Relaxed surfaces of ZnRh2Te (P4/nmm)

Miller indices refer to the conventional cell with roughly a = 4.1 Å, c = 8.8 Å. A slab's termination, or an adsorbate's site, needn't be the most stable one. Unless it was free, the lattice is the bulk crystal's, which may come from another functional.

A (001) slab (4 Rh, 2 Te and 2 Zn atoms), relaxed in r2SCAN:
8
Lattice="4.0379 0 0 0 4.0379 0 0 0 20.8463" pbc="T T F"
Te 2.019 0 7.169
Rh 0 0 8.763
Rh 2.019 2.019 8.763
Zn 0 2.019 10.313
Zn 2.019 0 10.533
Rh 0 0 12.083
Rh 2.019 2.019 12.083
Te 0 2.019 13.677

A (001) slab with H added as an adsorbate (1 H, 16 Rh, 8 Te and 8 Zn atoms), relaxed in r2SCAN with the first 16 atoms held:
33
Lattice="8.0757 0 0 0 8.0757 0 0 0 20.8463" pbc="T T F"
Te 2.019 0 5.919
Te 6.057 0 5.919
Te 2.019 4.038 5.919
Te 6.057 4.038 5.919
Rh 0 0 7.513
Rh 4.038 0 7.513
Rh 2.019 2.019 7.513
Rh 6.057 2.019 7.513
Rh 0 4.038 7.513
Rh 4.038 4.038 7.513
Rh 2.019 6.057 7.513
Rh 6.057 6.057 7.513
Zn 0 2.019 9.063
Zn 4.038 2.019 9.063
Zn 0 6.057 9.063
Zn 4.038 6.057 9.063
Zn 2.019 4.04 9.19
Zn 2.019 0.003 9.287
Zn 6.057 4.038 9.289
Zn 6.057 8.073 9.28
Rh 0.007 0.001 10.827
Rh 4.03 0.001 10.827
Rh 6.057 2.026 10.824
Rh 6.057 6.044 10.832
Rh 2.019 2.048 10.877
Rh 0.032 4.036 10.869
Rh 4.006 4.036 10.869
Rh 2.019 6.037 10.858
H 2.019 3.936 11.123
Te 4.078 1.984 12.448
Te 8.036 1.984 12.448
Te 4.063 6.088 12.442
Te 8.051 6.088 12.442

A (001) slab with O2H added as an adsorbate (1 H, 2 O, 16 Rh, 8 Te and 8 Zn atoms), relaxed in r2SCAN with the first 16 atoms held:
35
Lattice="8.0757 0 0 0 8.0757 0 0 0 20.8463" pbc="T T F"
Te 2.019 0 5.919
Te 6.057 0 5.919
Te 2.019 4.038 5.919
Te 6.057 4.038 5.919
Rh 0 0 7.513
Rh 4.038 0 7.513
Rh 2.019 2.019 7.513
Rh 6.057 2.019 7.513
Rh 0 4.038 7.513
Rh 4.038 4.038 7.513
Rh 2.019 6.057 7.513
Rh 6.057 6.057 7.513
Zn 0 2.019 9.063
Zn 4.038 2.019 9.063
Zn 0 6.057 9.063
Zn 4.038 6.057 9.063
Zn 2.026 4.044 9.28
Zn 6.051 4.047 9.277
Zn 2.027 8.07 9.277
Zn 6.049 8.068 9.275
Rh 2.053 2.017 10.825
Rh 6.026 2.019 10.815
Rh 4.04 4.042 10.833
Rh 8.075 4.07 10.824
Rh 2.025 6.059 10.833
Rh 6.05 6.058 10.833
Rh 0 8.045 10.814
Rh 4.039 8.07 10.833
Te 8.065 2.009 12.255
Te 4.047 2.016 12.432
Te 4.037 6.056 12.425
Te 8.075 6.062 12.43
O 7.931 1.858 14.348
O 6.819 1.017 14.678
H 7.259 0.169 14.84
